Relaxed structures: P6/mmm ScB2(10-11) on Im-3m W(110)

2 cells of ScB2(10-11) on 4 of W(110), with [1-210] along [001]; the film is strained by +0.5% and +0.2% in the plane and +0.1% along its normal. The learned potential PET-MAD placed the film on the substrate, for up to three pairs of terminations. DFT then relaxed up to 6 Å on each side of the interface, with the rest of the substrate held and the rest of the film rigid, and the same atoms of each slab alone.

The interface (24 B, 12 Sc and 24 W atoms), relaxed in r2SCAN+rVV10:
60
Lattice="1.8238 2.5792 0 -7.295 5.1584 0 0 0 38.4" pbc="T T F"
W -1.823 1.292 7.094
W 0.913 1.292 7.094
W -5.47 3.871 7.094
W -2.735 3.872 7.094
W 0.001 0.001 9.245
W -3.646 2.58 9.245
W -0.911 2.58 9.245
W -4.558 5.16 9.245
W -1.824 1.29 11.473
W 0.912 1.29 11.473
W -5.471 3.869 11.473
W -2.736 3.869 11.473
W -0.912 2.567 13.698
W -7.288 5.155 13.717
W -4.548 5.162 13.698
W -1.818 5.152 13.717
W -2.754 3.826 15.943
W 0.001 3.842 15.938
W -5.446 3.877 15.938
W -6.35 6.479 15.943
W -1.041 2.415 18.084
W -4.447 5.334 18.084
W -1.918 4.911 18.312
W -7.092 5.33 18.314
B -2.38 2.902 20.073
B -5.356 6.431 20.072
Sc 0.038 2.939 20.496
Sc -4.584 4.14 20.496
B -1.973 4.449 20.797
B -6.678 5.532 20.797
B -0.238 1.086 22.25
B -2.929 5.018 22.25
Sc -2.246 2.606 22.582
Sc -5.031 6.405 22.582
B 0.24 2.713 22.975
B -4.303 4.025 22.975
B -0.659 3.362 24.394
B -5.215 4.657 24.394
Sc 0.028 0.938 24.738
Sc -2.701 4.817 24.738
B -2.025 2.397 25.105
B -4.761 6.265 25.105
B -2.932 3.038 26.543
B -5.667 6.907 26.543
Sc -0.413 3.193 26.898
Sc -4.972 4.483 26.898
B 0.268 0.777 27.25
B -2.468 4.646 27.25
B -0.623 1.407 28.707
B -3.359 5.276 28.707
Sc -2.669 2.854 28.995
Sc -5.405 6.723 28.995
B -0.141 3.002 29.416
B -4.7 4.292 29.416
B -1.099 3.682 30.889
B -5.658 4.972 30.889
Sc -0.387 1.244 31.245
Sc -3.123 5.113 31.245
B -2.473 2.719 31.342
B -5.208 6.588 31.342

The strained slab of P6/mmm ScB2(10-11) alone (24 B and 12 Sc atoms), relaxed in r2SCAN+rVV10:
36
Lattice="1.8238 2.5792 0 -7.295 5.1584 0 0 0 25.6" pbc="T T F"
B -2.452 2.696 7.29
B -5.187 6.565 7.29
Sc 0.028 2.877 7.371
Sc -4.531 4.167 7.371
B -1.996 4.309 7.762
B -6.555 5.598 7.762
B -0.223 1.121 9.206
B -2.959 4.99 9.206
Sc -2.243 2.549 9.617
Sc -4.978 6.418 9.617
B 0.26 2.713 9.919
B -4.299 4.003 9.919
B -0.64 3.349 11.369
B -5.199 4.639 11.369
Sc 0.047 0.93 11.703
Sc -2.688 4.798 11.703
B -2.001 2.377 12.082
B -4.737 6.246 12.082
B -2.908 3.019 13.52
B -5.644 6.888 13.52
Sc -0.389 3.174 13.876
Sc -4.948 4.464 13.876
B 0.292 0.758 14.227
B -2.444 4.627 14.227
B -0.599 1.388 15.685
B -3.335 5.257 15.685
Sc -2.645 2.835 15.972
Sc -5.381 6.704 15.972
B -0.117 2.983 16.393
B -4.676 4.273 16.393
B -1.075 3.663 17.867
B -5.634 4.952 17.867
Sc -0.363 1.225 18.223
Sc -3.099 5.094 18.223
B -2.449 2.7 18.319
B -5.184 6.568 18.319
